Relaxed surfaces of MgAlGe (Pnma)

Miller indices refer to the conventional cell with roughly a = 6.8 Å, b = 4.1 Å, c = 8.1 Å. A slab's termination, or an adsorbate's site, needn't be the most stable one. Unless it was free, the lattice is the bulk crystal's, which may come from another functional.

A (210) slab with Cl added as an adsorbate (16 Al, 1 Cl, 16 Ge and 16 Mg atoms), relaxed in RPBE with the first 24 atoms held:
49
Lattice="8.4119 0 0 0 10.6454 0 0 0 23.4784" pbc="T T F"
Ge 1.146 1.048 5.621
Ge 3.06 6.371 5.621
Mg 2.704 3.467 6.243
Mg 1.502 8.79 6.243
Al 3.63 0.355 6.522
Al 0.576 5.678 6.522
Al 8.063 3.093 6.565
Al 4.555 8.416 6.565
Mg 7.113 0.043 6.925
Mg 5.505 5.366 6.925
Ge 5.296 2.407 7.064
Ge 7.321 7.73 7.064
Mg 1.411 1.191 8.529
Mg 2.795 6.514 8.529
Ge 1.073 4.075 8.691
Ge 3.133 9.398 8.691
Al 3.716 3.496 9.084
Al 0.49 8.819 9.084
Al 4.803 0.78 9.228
Al 7.815 6.102 9.228
Mg 6.951 3.09 9.528
Mg 5.667 8.412 9.528
Ge 7.448 0.246 9.856
Ge 5.17 5.569 9.856
Ge 3.284 1.89 11.138
Ge 0.957 7.222 11.115
Mg 1.518 4.367 11.421
Mg 2.707 9.66 11.417
Al 0.663 1.334 11.711
Al 3.579 6.683 11.729
Al 4.746 3.984 11.917
Al 7.852 9.255 11.895
Ge 7.447 3.358 12.283
Mg 5.73 1.009 12.382
Mg 7.057 6.189 12.363
Ge 5.162 8.694 12.456
Ge 1.143 10.364 13.85
Ge 3.136 5.065 13.875
Mg 2.917 2.233 14.047
Mg 1.223 7.405 14.012
Al 3.857 10.062 14.316
Al 0.419 4.352 14.387
Al 4.964 6.888 14.362
Al 7.997 1.787 14.461
Mg 5.796 3.943 14.721
Mg 6.98 9.373 14.712
Ge 5.488 1.17 15.317
Ge 7.333 6.375 15.347
Cl 3.505 8.234 15.898

A (210) slab with Cl added as an adsorbate (16 Al, 1 Cl, 16 Ge and 16 Mg atoms), relaxed in RPBE with the first 24 atoms held:
49
Lattice="8.4119 0 0 0 10.6454 0 0 0 23.4784" pbc="T T F"
Ge 1.146 1.048 5.621
Ge 3.06 6.371 5.621
Mg 2.704 3.467 6.243
Mg 1.502 8.79 6.243
Al 3.63 0.355 6.522
Al 0.576 5.678 6.522
Al 8.063 3.093 6.565
Al 4.555 8.416 6.565
Mg 7.113 0.043 6.925
Mg 5.505 5.366 6.925
Ge 5.296 2.407 7.064
Ge 7.321 7.73 7.064
Mg 1.411 1.191 8.529
Mg 2.795 6.514 8.529
Ge 1.073 4.075 8.691
Ge 3.133 9.398 8.691
Al 3.716 3.496 9.084
Al 0.49 8.819 9.084
Al 4.803 0.78 9.228
Al 7.815 6.102 9.228
Mg 6.951 3.09 9.528
Mg 5.667 8.412 9.528
Ge 7.448 0.246 9.856
Ge 5.17 5.569 9.856
Ge 3.226 1.896 11.118
Ge 1.028 7.197 11.101
Mg 1.469 4.36 11.463
Mg 2.833 9.687 11.523
Al 0.613 1.329 11.727
Al 3.657 6.697 11.749
Al 4.706 3.952 11.898
Al 7.97 9.24 11.86
Ge 7.35 3.349 12.304
Ge 5.374 8.697 12.254
Mg 5.618 0.9 12.38
Mg 6.993 6.257 12.402
Ge 3.123 5.071 13.893
Ge 1.074 10.334 13.875
Mg 2.899 2.051 14.03
Mg 1.232 7.393 14.05
Al 7.868 1.748 14.439
Al 0.352 4.359 14.402
Al 4.754 7.208 14.391
Mg 6.855 9.349 14.693
Mg 5.695 4.027 14.766
Ge 5.374 1.14 15.196
Ge 7.239 6.411 15.316
Al 3.746 9.647 15.285
Cl 2.734 9.597 17.218

A (210) slab (16 Al, 16 Ge and 16 Mg atoms), relaxed in RPBE with the first 24 atoms held:
48
Lattice="8.4119 0 0 0 10.6454 0 0 0 23.4784" pbc="T T F"
Ge 1.146 1.048 5.621
Ge 3.06 6.371 5.621
Mg 2.704 3.467 6.243
Mg 1.502 8.79 6.243
Al 3.63 0.355 6.522
Al 0.576 5.678 6.522
Al 8.063 3.093 6.565
Al 4.555 8.416 6.565
Mg 7.113 0.043 6.925
Mg 5.505 5.366 6.925
Ge 5.296 2.407 7.064
Ge 7.321 7.73 7.064
Mg 1.411 1.191 8.529
Mg 2.795 6.514 8.529
Ge 1.073 4.075 8.691
Ge 3.133 9.398 8.691
Al 3.716 3.496 9.084
Al 0.49 8.819 9.084
Al 4.803 0.78 9.228
Al 7.815 6.102 9.228
Mg 6.951 3.09 9.528
Mg 5.667 8.412 9.528
Ge 7.448 0.246 9.856
Ge 5.17 5.569 9.856
Ge 3.234 1.893 11.13
Ge 0.981 7.212 11.125
Mg 1.472 4.367 11.448
Mg 2.748 9.688 11.45
Al 0.591 1.352 11.75
Al 3.626 6.677 11.756
Al 4.709 3.954 11.895
Al 7.926 9.273 11.894
Ge 7.35 3.382 12.285
Ge 5.283 8.699 12.288
Mg 5.627 0.935 12.439
Mg 7.006 6.265 12.442
Ge 3.142 5.045 13.904
Ge 1.091 10.366 13.9
Mg 2.923 2.087 14.056
Mg 1.306 7.409 14.057
Al 7.85 1.775 14.449
Al 0.361 4.358 14.395
Al 3.872 9.681 14.407
Al 4.795 7.1 14.457
Mg 5.731 3.987 14.741
Mg 6.916 9.307 14.737
Ge 5.364 1.089 15.349
Ge 7.285 6.407 15.359

A (210) slab with OH added as an adsorbate (16 Al, 16 Ge, 1 H, 16 Mg and 1 O atoms), relaxed in RPBE with the first 24 atoms held:
50
Lattice="8.4119 0 0 0 10.6454 0 0 0 23.4784" pbc="T T F"
Ge 1.146 1.048 5.621
Ge 3.06 6.371 5.621
Mg 2.704 3.467 6.243
Mg 1.502 8.79 6.243
Al 3.63 0.355 6.522
Al 0.576 5.678 6.522
Al 8.063 3.093 6.565
Al 4.555 8.416 6.565
Mg 7.113 0.043 6.925
Mg 5.505 5.366 6.925
Ge 5.296 2.407 7.064
Ge 7.321 7.73 7.064
Mg 1.411 1.191 8.529
Mg 2.795 6.514 8.529
Ge 1.073 4.075 8.691
Ge 3.133 9.398 8.691
Al 3.716 3.496 9.084
Al 0.49 8.819 9.084
Al 4.803 0.78 9.228
Al 7.815 6.102 9.228
Mg 6.951 3.09 9.528
Mg 5.667 8.412 9.528
Ge 7.448 0.246 9.856
Ge 5.17 5.569 9.856
Ge 3.264 1.882 11.094
Ge 0.891 7.221 11.152
Mg 1.459 4.327 11.431
Mg 2.673 9.679 11.433
Al 0.64 1.355 11.742
Al 3.498 6.633 11.729
Al 4.728 3.942 11.889
Al 7.863 9.317 11.931
Ge 5.143 8.661 12.291
Mg 5.626 0.864 12.364
Ge 7.407 3.351 12.407
Mg 6.862 6.32 12.402
Mg 3.063 2.03 13.907
Ge 2.949 5.001 13.904
Ge 1.091 10.404 13.933
Mg 1.23 7.514 14.067
Al 7.703 1.636 14.397
Al 0.243 4.642 14.368
Al 3.789 9.68 14.412
Al 4.556 7.098 14.473
Mg 5.547 4.056 14.691
Mg 6.826 9.265 14.708
Ge 5.321 1.048 15.337
Ge 7.082 6.473 15.33
O 0.213 3.007 15.405
H 0.375 2.965 16.364

A (210) slab with OH added as an adsorbate (16 Al, 16 Ge, 1 H, 16 Mg and 1 O atoms), relaxed in RPBE with the first 24 atoms held:
50
Lattice="8.4119 0 0 0 10.6454 0 0 0 23.4784" pbc="T T F"
Ge 1.146 1.048 5.621
Ge 3.06 6.371 5.621
Mg 2.704 3.467 6.243
Mg 1.502 8.79 6.243
Al 3.63 0.355 6.522
Al 0.576 5.678 6.522
Al 8.063 3.093 6.565
Al 4.555 8.416 6.565
Mg 7.113 0.043 6.925
Mg 5.505 5.366 6.925
Ge 5.296 2.407 7.064
Ge 7.321 7.73 7.064
Mg 1.411 1.191 8.529
Mg 2.795 6.514 8.529
Ge 1.073 4.075 8.691
Ge 3.133 9.398 8.691
Al 3.716 3.496 9.084
Al 0.49 8.819 9.084
Al 4.803 0.78 9.228
Al 7.815 6.102 9.228
Mg 6.951 3.09 9.528
Mg 5.667 8.412 9.528
Ge 7.448 0.246 9.856
Ge 5.17 5.569 9.856
Ge 3.222 1.917 11.136
Ge 1.027 7.249 11.14
Mg 1.496 4.368 11.44
Mg 2.676 9.715 11.412
Al 0.573 1.375 11.688
Al 3.631 6.68 11.724
Al 4.733 4.005 11.935
Al 7.808 9.225 11.865
Ge 7.358 3.332 12.299
Mg 7.253 6.126 12.342
Mg 5.586 0.981 12.432
Ge 5.131 8.741 12.432
Ge 0.94 10.414 13.751
Ge 3.194 5.112 13.91
Mg 2.826 2.219 14.055
Al 5.208 6.778 14.164
Mg 1.417 7.515 14.312
Al 0.439 4.252 14.403
Al 3.629 9.918 14.384
Al 7.829 1.748 14.501
Mg 6.832 9.344 14.72
Mg 5.778 3.88 14.786
Ge 7.445 6.342 15.331
Ge 5.272 1.097 15.352
O 2.834 8.587 15.422
H 3.4 8.128 16.068
